Relaxed surfaces of CaNi2O5 (P-1)

Miller indices refer to the conventional cell with roughly a = 4.8 Å, b = 7.4 Å, c = 6.1 Å, alpha = 58.1°, beta = 106.1°, gamma = 109.0°. A slab's termination, or an adsorbate's site, needn't be the most stable one. Unless it was free, the lattice is the bulk crystal's, which may come from another functional.

A (001) slab (4 Ca, 8 Ni and 20 O atoms), relaxed in r2SCAN+rVV10+U:
32
Lattice="4.7868 0 0 -2.4078 7.0628 0 0 0 24.8621" pbc="T T F"
Ca -2.364 7.04 7.851
O 0.457 7.055 8.725
O 0.87 1.649 8.781
O 3.18 2.804 8.845
O -1.531 5.399 8.831
O 0.813 4.264 8.859
Ni 2.374 1.403 9.82
Ni -0.018 2.837 9.791
Ni 2.376 4.195 9.84
Ni -0.023 5.637 9.836
O 3.936 1.56 10.767
O 1.564 2.8 10.805
O -0.805 4.225 10.813
O 1.512 5.445 10.874
O -0.609 7.05 10.87
Ca 4.72 0.041 12.164
Ca 0.646 3.981 12.698
O -1.219 4.034 13.993
O 1.446 5.639 13.988
O -1.024 6.859 14.049
O 3.802 1.221 14.057
O 1.43 2.461 14.095
Ni 2.992 2.618 15.042
Ni -1.805 5.447 15.026
Ni 0.582 6.889 15.022
Ni 0.597 1.185 15.071
O 2.186 1.218 16.017
O -0.298 5.685 16.031
O 2.145 6.82 16.003
O -0.291 2.372 16.081
O 2.501 4.029 16.137
Ca 0.536 4.044 17.011

A (011) slab (4 Ca, 8 Ni and 20 O atoms), relaxed in r2SCAN+rVV10+U:
32
Lattice="4.7868 0 0 0.5793 6.5718 0 0 0 24.8931" pbc="T T F"
O 3.205 2.843 7.536
O 4.322 5.264 7.706
Ni 4.704 3.643 8.156
Ca 2.271 6.219 8.176
O 0.805 1.91 8.463
O 1.511 4.253 8.916
Ni 2.358 2.668 9.133
O 3.143 0.966 9.567
O 3.961 3.365 9.78
Ni 4.762 1.686 10.16
O 0.86 0.137 10.462
O 1.517 2.459 10.84
Ca 0.647 4.725 11.104
Ni 2.372 0.84 11.317
O 3.912 1.712 11.75
O 3.524 5.742 11.805
O 1.842 0.83 13.088
O 1.454 4.86 13.143
Ni 2.994 5.732 13.576
Ca 4.719 1.847 13.789
O 3.849 4.113 14.053
O 4.506 6.435 14.431
Ni 0.604 4.885 14.733
O 1.405 3.207 15.113
O 2.223 5.605 15.326
Ni 3.008 3.904 15.76
O 3.855 2.319 15.977
O 4.561 4.662 16.43
Ca 3.095 0.353 16.717
Ni 0.662 2.929 16.737
O 1.044 1.307 17.187
O 2.161 3.729 17.357

A (-223) slab (12 Ca, 24 Ni and 60 O atoms), relaxed in r2SCAN+rVV10+U:
96
Lattice="7.4619 0 0 -1.768 13.2546 0 0 0 26.0366" pbc="T T F"
O 3.99 3.537 7.588
O 5.82 5.625 7.727
Ni 0.137 5.417 8.088
O 1.305 2.904 8.183
Ni 5.456 4.014 8.516
O 1.914 5.368 8.516
Ca 3.826 6.668 8.515
O 2.957 9.01 8.508
O 6.257 2.366 8.628
O 3.519 11.5 8.797
Ni 2.763 3.658 8.948
Ca 4.962 0.615 8.997
O 0.307 8.677 9.182
O 2.194 11.604 9.18
Ni 4.309 9.898 9.31
O -0.457 4.529 9.522
O 3.327 1.975 9.56
Ni 0.252 2.831 9.664
O 4.23 4.666 9.687
O 5.053 8.231 9.794
Ni 1.835 9.17 9.948
O 5.861 10.555 10.074
O 0.871 1.132 10.237
Ca 0.125 11.926 10.303
O 2.53 7.56 10.486
O 1.765 3.506 10.57
Ni -0.834 8.885 10.599
Ca 1.171 5.762 10.784
O 3.372 9.832 10.896
O 5.72 0.381 11.075
Ni 2.406 1.858 11.114
O 6.788 2.783 11.245
O -0.425 7.218 11.263
O 0.656 9.755 11.284
Ni 3.995 8.174 11.391
O 2.994 0.162 11.632
Ni 7.222 1.135 11.787
Ca 5.198 4.22 11.782
O 4.546 6.517 11.98
O 3.861 2.408 12.101
O 5.551 8.852 12.2
O -1.22 12.7 12.198
Ni 4.57 0.691 12.485
Ca 4.858 11.031 12.507
O 1.326 1.734 12.707
O 1.955 5.866 12.834
Ni 6.117 7.183 12.82
O 3.157 8.257 12.982
O 3.105 12.231 13.054
Ni 1.913 0.051 13.217
O 6.075 1.368 13.203
O 6.703 5.5 13.33
Ca 1.403 9.458 13.53
Ni 3.46 6.542 13.552
O 0.019 7.788 13.839
O 0.71 11.637 13.837
O 4.169 4.825 13.935
O 3.484 0.717 14.056
Ni 0.807 6.099 14.249
Ca 2.832 3.014 14.255
O 5.036 7.072 14.405
Ni 2.267 12.314 14.645
O 0.993 0.015 14.774
O 1.242 4.45 14.792
O 5.606 10.733 14.752
Ni 5.624 5.376 14.923
O 2.31 6.853 14.961
O 2.89 10.656 15.14
Ca 6.858 1.472 15.252
Ni -0.366 11.604 15.437
O 6.264 3.728 15.466
O 3.732 12.928 15.551
Ca 6.137 8.563 15.733
O -0.303 6.102 15.8
O 0.401 9.934 15.963
Ni 4.427 11.318 16.088
O 1.209 12.257 16.243
O 3.8 2.568 16.349
Ni 0.315 4.403 16.373
O 1.025 2.704 16.515
O 4.702 5.259 16.476
Ni 1.953 10.591 16.727
O 4.068 8.884 16.857
O -1.507 11.812 16.855
Ca 3.068 6.618 17.039
Ni 5.267 3.575 17.089
O 2.743 8.988 17.24
O 1.772 4.868 17.408
Ca 4.204 0.566 17.521
O 6.116 1.866 17.521
Ni 2.573 3.22 17.521
O 3.305 11.478 17.529
Ni 0.431 1.817 17.949
O 6.724 4.329 17.853
O 2.21 1.609 18.31
O 4.04 3.696 18.449

A (-231) slab (12 Ca, 24 Ni and 60 O atoms), relaxed in r2SCAN+rVV10+U with the first 36 atoms held:
96
Lattice="7.8033 0 0 3.1497 11.686 0 0 0 26.3609" pbc="T T F"
Ni 3.437 5.584 11.051
O 9.568 8.55 11.143
O 9.412 6.024 11.364
Ni 7.74 8.99 11.455
O 2.928 0.431 11.631
Ca 7.046 5.674 11.702
Ni 1.142 0.716 11.826
O 7.371 3.493 11.811
O 6.025 9.298 12.006
O 7.114 1.114 12.191
O 3.778 7.026 12.242
O 8.017 10.528 12.428
O 3.521 4.647 12.623
Ni 9.751 7.424 12.608
Ca 3.847 2.465 12.732
O 7.965 7.709 12.803
Ni 6.302 10.836 12.978
O 1.48 2.116 13.07
O 4.474 11.276 13.291
Ni 7.456 2.555 13.382
O 5.793 5.683 13.558
Ca 9.911 10.926 13.629
O 2.433 8.745 13.738
Ni 4.007 5.968 13.753
O 5.741 2.864 13.933
O 2.176 6.366 14.118
O 3.494 0.592 14.169
O 7.733 4.094 14.355
Ni 1.663 0.99 14.535
O 6.387 9.899 14.55
O 7.68 1.275 14.73
Ca 6.712 7.717 14.659
Ni 6.018 4.402 14.905
O 4.346 7.368 14.997
O 4.19 4.842 15.218
Ni 2.518 7.807 15.31
O 8.171 1.607 7.716
O 4.219 4.332 7.951
O 7.477 6.561 7.967
Ni 6.461 1.899 8.11
O 3.933 10.521 8.24
Ca 4.99 6.284 8.295
Ca 2.393 2.773 8.364
O 4.671 2.044 8.459
O 9.105 8.35 8.57
O 5.492 8.446 8.606
Ni 7.327 8.287 8.675
Ni 5.627 10.27 8.688
O 2.511 0.418 8.791
O 8.381 5.872 8.752
Ni 0.722 0.415 9.14
O 6.671 3.337 9.206
O 6.687 0.693 9.461
Ni 4.809 3.609 9.541
O 7.28 9.927 9.473
O 3.207 6.785 9.632
Ni 9.247 7.151 9.877
Ca 4.485 0.339 10.057
O 3.121 3.934 10.201
O 0.946 1.853 10.344
O 7.435 7.557 10.316
O 5.153 5.255 10.417
Ca 4.103 8.842 10.594
Ni 6.943 2.192 10.686
O 3.885 11.083 10.685
O 5.177 2.421 10.967
O 8.581 10.97 15.394
O 2.07 2.308 15.675
Ni 6.816 11.2 15.674
Ca 1.851 4.55 15.767
O 8.605 8.137 15.944
O 6.323 5.835 16.045
O 5.009 11.539 16.017
O 2.833 9.458 16.159
Ca 6.124 1.367 16.304
Ni 4.511 6.241 16.484
O 2.748 6.607 16.729
Ni 8.949 9.783 16.82
O 3.921 1.012 16.9
O 6.478 3.465 16.888
Ni 2.083 1.291 17.221
O 7.087 10.055 17.155
O 8.097 1.288 17.57
O 5.377 7.52 17.608
Ni 8.131 3.121 17.673
Ni 6.431 5.105 17.686
O 8.266 4.946 17.755
O 4.653 5.042 17.79
O 9.087 11.348 17.902
Ca 3.561 10.619 17.997
O 2.022 2.871 18.121
Ca 8.768 7.108 18.066
Ni 7.297 11.492 18.251
O 6.281 6.831 18.394
O 9.539 9.06 18.41
O 2.438 0.099 18.645

A (-122) slab (8 Ca, 16 Ni and 40 O atoms), relaxed in r2SCAN+rVV10+U:
64
Lattice="6.5973 0 0 2.9241 9.389 0 0 0 26.2534" pbc="T T F"
O 4.153 4.165 7.419
O 1.615 3.859 8.025
Ni 3.18 2.956 8.166
O 2.317 1.295 8.281
O 4.654 1.819 8.432
Ni 3.747 0.307 8.68
O 8.185 8.635 8.682
Ca 4.424 5.836 8.795
Ca 6.795 1.109 9.002
O 5.783 8.013 8.984
Ni 7.416 7.125 9.251
O 2.316 6.141 9.482
O 6.555 5.466 9.572
Ni 1.517 4.448 9.735
O 3.195 3.714 9.801
O 7.158 2.952 10.238
O 3.662 0.468 10.444
O 3.966 9.276 10.804
Ni 5.573 8.417 10.86
O 4.802 6.736 11.068
O 7.166 7.393 11.077
Ni 6.314 5.791 11.427
Ca 3.968 2.388 11.505
O 7.92 4.798 11.62
O 5.437 4.23 11.858
Ca 2.745 6.653 11.877
Ni 7.033 3.203 12.023
O 6.083 1.642 12.351
O 1.894 2.172 12.368
Ni 1.003 0.526 12.537
O 5.511 9.014 12.597
O 2.893 8.499 13.046
O 6.281 6.062 13.207
Ni 5.247 4.646 13.716
O 3.663 5.547 13.656
O 4.356 3 13.885
O 6.764 3.53 13.902
Ni 5.814 1.969 14.23
O 0.813 0.941 14.395
Ca 6.429 7.908 14.376
O 4.928 0.374 14.634
Ca 2.283 2.784 14.748
Ni 2.86 8.769 14.826
O 8.606 7.167 15.176
O 4.373 7.825 15.186
O 5.208 5.285 15.45
Ni 3.601 6.143 15.393
O 2.588 4.704 15.81
O 5.69 2.22 16.016
Ni 4.733 0.724 16.519
O 3.055 1.458 16.452
O 9.217 9.094 16.681
O 6.858 8.419 16.772
Ni 8.355 7.436 17.003
Ca 6.053 4.063 17.252
O 3.392 6.548 17.27
Ca 4.75 8.725 17.458
Ni 2.503 4.865 17.574
O 7.587 5.926 17.571
O 1.596 3.353 17.821
O 3.933 3.877 17.973
Ni 3.07 2.216 18.087
O 4.635 1.313 18.228
O 2.098 1.007 18.834

A (1-10) slab (6 Ca, 12 Ni and 30 O atoms), relaxed in r2SCAN+rVV10+U:
48
Lattice="6.2855 0 0 2.7282 6.9453 0 0 0 26.7315" pbc="T T F"
O 3.133 4.605 7.969
O 7.232 6.219 8.022
Ni 7.714 4.475 8.282
Ca 4.701 6.106 8.35
O 1.58 2.633 8.363
O 5.888 4.05 8.825
Ni 6.269 2.203 9.102
O 0.361 0.453 9.338
O 4.579 1.599 9.281
Ni 7.662 6.832 9.719
O 7.995 4.994 9.986
Ca 3.064 3.005 10.144
O 5.911 6.348 10.345
Ni 6.288 4.516 10.591
O 6.881 2.79 10.687
O 4.626 4.19 11.205
O 5.174 0.173 11.531
O 2.998 1.617 12.02
Ni 6.23 6.814 12.129
Ca 0.55 1.348 12.42
O 6.616 4.951 12.36
O 4.534 6.309 12.847
Ni 4.901 4.445 12.992
O 5.264 2.702 13.355
O 3.195 3.892 13.376
Ni 3.558 2.149 13.739
O 3.926 0.285 13.885
Ca 7.909 5.246 14.311
O 1.843 1.643 14.371
Ni 4.958 6.724 14.602
O 5.462 4.976 14.711
O 3.285 6.42 15.2
O 3.834 2.403 15.527
O 1.578 3.804 16.045
Ni 2.171 2.078 16.14
O 2.548 0.245 16.387
Ca 5.395 3.589 16.588
O 6.75 1.599 16.746
Ni 3.525 6.707 17.013
O 8.099 6.141 17.393
O 3.88 4.995 17.451
Ni 2.191 4.39 17.63
O 2.571 2.544 17.906
Ca 3.758 0.488 18.382
Ni 7.031 2.118 18.449
O 6.88 3.96 18.369
O 1.227 0.375 18.71
O 5.326 1.989 18.763

A (1-20) slab (8 Ca, 16 Ni and 40 O atoms), relaxed in r2SCAN+rVV10+U with the first 26 atoms held:
64
Lattice="6.2855 0 0 1.3576 9.9901 0 0 0 26.1034" pbc="T T F"
O 5.186 1.854 10.981
O 3.197 5.985 11.147
Ni 4.945 9.086 11.135
Ca 0.541 3.303 11.276
Ca 1.633 7.598 11.519
O 5.262 4.916 11.648
Ni 3.514 1.815 11.66
O 3.274 9.046 11.814
O 5.462 7.526 11.914
Ni 3.552 4.554 12.226
O 1.809 1.639 12.486
O 3.904 0.198 12.597
O 1.827 4.346 12.996
O 3.923 2.905 13.107
Ni 3.536 9.981 13.368
O 1.627 7.009 13.679
O 3.815 5.488 13.779
Ni 2.217 2.73 13.933
O 1.827 9.619 13.945
Ca 5.456 6.936 14.075
Ca 5.19 1.241 14.317
O 3.892 8.549 14.447
Ni 2.144 5.448 14.458
O 0.546 2.69 14.613
O 2.733 1.169 14.713
Ni 2.182 8.187 15.024
O 1.231 3.954 7.961
O 1.655 7.962 8.131
O 5.752 9.677 8.054
O 2.127 6.626 8.22
Ni 5.969 3.076 8.32
O 5.295 4.806 8.41
Ni 6.882 5.599 8.376
O 4.356 2.326 8.465
Ca 3.294 9.785 8.511
O 0.286 1.347 8.731
Ca 3.244 4.271 8.841
Ni 6.241 8.127 8.908
Ni 4.893 0.885 9.402
O 4.504 7.99 9.671
O 6.56 6.583 9.857
O 3.185 0.674 10.219
O 6.679 9.29 10.356
Ni 4.89 6.363 10.628
O 2.972 3.38 10.869
O 6.711 5.311 15.213
O 2.493 3.842 15.426
O 6.774 7.996 15.698
O 2.539 6.49 15.926
Ni 0.708 3.703 16.117
O 5.225 3.544 16.441
O 2.36 9.269 16.519
O 4.87 0.575 16.687
Ni 7.103 6.412 16.72
Ca 2.556 0.803 16.977
O 0.821 2.221 17.203
Ni 7.006 8.935 17.223
O 5.303 6.846 17.325
Ca 3.443 4.66 17.421
Ni 5.3 2.13 17.498
O 1.091 4.825 17.552
O 5.318 8.123 17.762
O 1.383 7.476 18.027
O 3.708 2.481 18.122

A (010) slab (4 Ca, 8 Ni and 20 O atoms), relaxed in r2SCAN+rVV10+U:
32
Lattice="4.7868 0 0 -1.7996 6.0223 0 0 0 26.1624" pbc="T T F"
O 3.41 1.432 7.672
O -0.338 3.982 7.831
Ca 0.676 0.367 8.092
Ni 2.989 2.96 8.376
O 2.176 4.633 8.92
O 1.373 2.305 8.952
Ni 0.567 3.858 9.418
O 3.791 3.02 9.984
O -0.271 5.435 10.131
Ni 2.955 4.571 10.655
O 3.915 0.041 11.2
O 1.364 3.762 11.16
Ca -0.021 1.961 11.886
Ni 0.581 5.325 11.864
O -0.941 4.305 12.221
O 1.848 0.916 12.572
O 1.139 5.106 13.591
O 3.928 1.717 13.941
Ni 2.407 0.697 14.298
Ca 3.008 4.061 14.277
O 1.623 2.261 15.002
O -0.928 5.981 14.963
Ni 0.032 1.451 15.507
O 3.258 0.588 16.031
O -0.803 3.002 16.178
Ni 2.42 2.164 16.745
O 0.811 1.39 17.242
O 1.614 3.717 17.21
Ni -0.002 3.062 17.787
Ca 2.311 5.655 18.07
O 3.325 2.04 18.332
O -0.423 4.591 18.49

A (-132) slab (10 Ca, 20 Ni and 50 O atoms), relaxed in r2SCAN+rVV10+U with the first 27 atoms held:
80
Lattice="7.8033 0 0 -2.2966 9.5618 0 0 0 26.7179" pbc="T T F"
O 5.152 1.745 12.142
O 5.075 9.094 12.108
O 1.197 5.357 12.233
Ca 1.55 7.719 12.22
O -0.816 7.236 12.278
O 3.212 3.492 12.469
Ni 3.437 1.657 12.767
Ni 1.426 3.601 12.796
Ni -0.633 5.453 12.764
Ni 5.159 7.397 12.793
O 5.384 5.563 13.092
Ca 7.046 1.336 13.34
O 1.609 1.818 13.282
O -0.405 3.697 13.328
O 3.444 7.31 13.418
O 1.225 9.522 13.453
O -0.148 5.822 14.463
O 5.436 8.035 14.497
O 3.778 2.085 14.588
O 1.765 3.964 14.633
Ca 4.131 4.447 14.576
O 5.793 0.22 14.824
Ni 1.948 2.181 15.12
Ni -0.063 4.125 15.148
Ni 3.721 7.947 15.123
Ni 4.007 0.33 15.151
O 0.161 2.291 15.447
O 6.107 2.251 7.498
O 0.355 0.445 7.685
O 4.244 4.203 7.823
O 2.582 2.485 7.936
Ni 6.398 0.617 8.115
Ni 4.353 2.417 8.067
Ni -1.727 8.305 8.158
Ni 2.522 4.227 8.405
Ca 6.423 4.326 8.41
O 4.244 8.358 8.546
O 4.544 0.589 8.571
O -1.429 6.605 8.621
O 0.766 4.321 8.734
Ca 2.18 7.649 8.837
Ca 1.367 1.537 9.619
O 4.853 2.797 9.787
O 2.641 5.443 9.79
O 6.743 0.953 9.952
O -1.314 8.704 9.979
O 0.646 6.84 10.136
Ni 4.892 1.081 10.433
Ni 0.928 5.016 10.423
Ni -1.122 6.91 10.428
Ni 4.631 8.737 10.415
O 2.834 8.809 10.742
O -0.968 5.091 10.846
O 4.854 6.978 10.923
O 3.169 1.044 11.022
O 1.05 3.279 11.038
Ca 4.405 4.653 11.049
O 1.904 8.112 15.64
O 2.18 0.416 15.673
O 6.027 4.001 15.733
O 3.757 6.246 15.754
Ca -0.427 7.592 15.869
O 2.422 2.597 16.813
O 0.196 4.801 16.83
O 4.363 0.753 16.923
O 4.134 8.387 16.898
O 6.013 6.466 17.173
Ca 6.634 1.256 17.262
Ni 6.229 4.665 17.386
Ni 4.257 6.58 17.416
Ni 2.576 0.868 17.454
Ni 2.33 8.55 17.542
O 4.418 4.823 17.831
Ca 2.133 4.524 17.942
O 0.551 8.673 17.893
O 2.564 6.788 18.047
O 6.526 3.214 18.274
O 1.042 1.029 18.454
O 3.081 9.28 18.921
O 2.096 1.424 19.171

A (-123) slab (10 Ca, 20 Ni and 50 O atoms), relaxed in r2SCAN+rVV10+U:
80
Lattice="8.4844 0 0 1.2029 10.0099 0 0 0 25.2932" pbc="T T F"
O 3.095 9.91 7.328
O 4.369 7.227 7.638
O 4.444 2.104 7.802
Ni 3.21 0.99 8.018
O 1.67 7.617 8.233
Ca 0.126 0.708 8.425
Ni 3.299 8.518 8.482
O 0.746 5.107 8.673
Ni 2.339 5.977 8.804
O 4.035 6.791 8.943
O 8.179 2.768 8.988
O 4.723 9.547 8.995
Ni 1.426 3.454 9.081
O 2.135 1.773 9.255
Ca 5.127 3.59 9.282
O 3.01 4.36 9.303
O 8.259 9.535 9.463
O 7.968 7.029 9.72
Ca 6.041 7.932 9.769
Ni 9.373 8.135 9.942
O 2.37 9.196 9.884
O 6.991 4.621 10.3
Ni 8.612 5.53 10.39
O 6.152 1.981 10.633
O 1.69 6.532 10.595
Ni 7.755 2.938 10.761
O 0.862 3.855 10.935
Ni 6.849 0.272 11.151
O 6.391 9.551 11.226
Ca 2.135 0.569 11.297
O 8.427 1.311 11.279
O 5.494 6.617 11.573
O 8.947 8.78 11.615
O 4.901 4.023 11.702
Ca 2.828 4.853 11.844
Ni 6.411 5.105 12.035
O 8.065 5.857 12.097
O 3.943 1.53 12.387
Ni 5.557 2.465 12.369
O 7.151 3.384 12.51
O 4.351 8.966 12.784
O 6.355 0.809 12.906
Ni 5.944 9.885 12.925
O 3.436 6.493 13.196
Ni 5.09 7.244 13.258
Ca 8.673 7.496 13.45
O 6.6 8.326 13.591
O 2.554 3.569 13.678
O 6.008 5.732 13.72
O 1.872 1.029 14.014
Ca 8.164 1.77 13.996
Ni 3.45 2.068 14.142
O 5.11 2.798 14.068
O 2.155 8.494 14.358
Ni 3.746 9.411 14.532
O 4.147 0.359 14.66
O 1.327 5.817 14.698
Ni 2.889 6.819 14.903
O 4.51 7.728 14.993
O 0.647 3.153 15.409
Ni 2.128 4.215 15.352
Ca 5.46 4.418 15.525
O 3.533 5.32 15.573
O 3.242 2.814 15.83
O 8.163 0.567 16.038
O 8.491 7.99 15.99
Ca 6.374 8.759 16.011
Ni 1.591 8.896 16.212
O 6.778 2.802 16.299
O 7.466 5.558 16.35
O 3.322 9.582 16.305
Ni 9.162 6.372 16.49
O 2.271 7.242 16.62
Ni 8.203 3.832 16.811
Ca 1.688 1.632 16.868
O 1.347 4.733 17.061
Ni 7.088 1.35 17.275
O 5.854 0.236 17.491
O 7.132 5.122 17.655
O 8.406 2.44 17.965
